Relaxed surfaces of La2GaIr3 (R-3m)

Miller indices refer to the conventional cell with roughly a = 5.7 Å, c = 12.3 Å. A slab's termination, or an adsorbate's site, needn't be the most stable one. Unless it was free, the lattice is the bulk crystal's, which may come from another functional.

A (0001) slab with N added as an adsorbate (4 Ga, 12 Ir, 8 La and 1 N atoms), relaxed in RPBE with the first 15 atoms held:
25
Lattice="5.7531 0 0 0 9.9646 0 0 0 23.9427" pbc="T T F"
Ga 0 9.835 6.798
La 2.877 1.542 7.168
La 0 6.268 7.169
Ir 0 1.746 8.564
Ir 1.507 4.123 8.619
Ir 4.246 4.123 8.619
Ir 1.54 8.985 8.623
Ir 4.213 8.985 8.623
Ir 2.877 6.581 8.708
La 0 6.659 10.257
La 2.877 1.626 10.428
Ga 0 3.362 10.626
Ga 2.877 8.263 10.817
La 0 0.035 11.015
La 2.877 4.966 11.185
Ir 1.35 2.618 12.846
Ir 4.404 2.618 12.846
Ir 0 4.946 12.847
Ir 1.489 7.502 12.921
Ir 4.264 7.502 12.921
Ir 2.877 9.866 12.881
N 0 6.605 13.911
La 0 0.197 14.315
La 2.877 4.976 14.389
Ga 2.877 1.736 14.69

A (0001) slab with N added as an adsorbate (4 Ga, 12 Ir, 8 La and 1 N atoms), relaxed in RPBE with the first 15 atoms held:
25
Lattice="5.7531 0 0 0 9.9646 0 0 0 23.9427" pbc="T T F"
Ga 0 9.835 6.798
La 2.877 1.542 7.168
La 0 6.268 7.169
Ir 0 1.746 8.564
Ir 1.507 4.123 8.619
Ir 4.246 4.123 8.619
Ir 1.54 8.985 8.623
Ir 4.213 8.985 8.623
Ir 2.877 6.581 8.708
La 0 6.659 10.257
La 2.877 1.626 10.428
Ga 0 3.362 10.626
Ga 2.877 8.263 10.817
La 0 0.035 11.015
La 2.877 4.966 11.185
Ir 0 5.053 12.673
Ir 1.343 2.681 12.818
Ir 4.41 2.681 12.818
Ir 2.877 9.958 12.878
Ir 1.491 7.579 13.001
Ir 4.263 7.579 13.001
N 0 7.891 14.197
La 2.877 5.12 14.289
La 0 0.264 14.476
Ga 2.877 1.827 14.65

A (0001) slab (4 Ga, 12 Ir and 8 La atoms), relaxed in RPBE with the first 15 atoms held:
24
Lattice="5.7531 0 0 0 9.9646 0 0 0 23.9427" pbc="T T F"
Ga 0 9.835 6.798
La 2.877 1.542 7.168
La 0 6.268 7.169
Ir 0 1.746 8.564
Ir 1.507 4.123 8.619
Ir 4.246 4.123 8.619
Ir 1.54 8.985 8.623
Ir 4.213 8.985 8.623
Ir 2.877 6.581 8.708
La 0 6.659 10.257
La 2.877 1.626 10.428
Ga 0 3.362 10.626
Ga 2.877 8.263 10.817
La 0 0.035 11.015
La 2.877 4.966 11.185
Ir 0 5.03 12.734
Ir 1.335 2.626 12.821
Ir 4.418 2.626 12.821
Ir 1.375 7.484 12.821
Ir 4.378 7.484 12.821
Ir 2.877 9.869 12.876
La 0 0.085 14.27
La 2.877 5.317 14.275
Ga 2.877 1.774 14.644
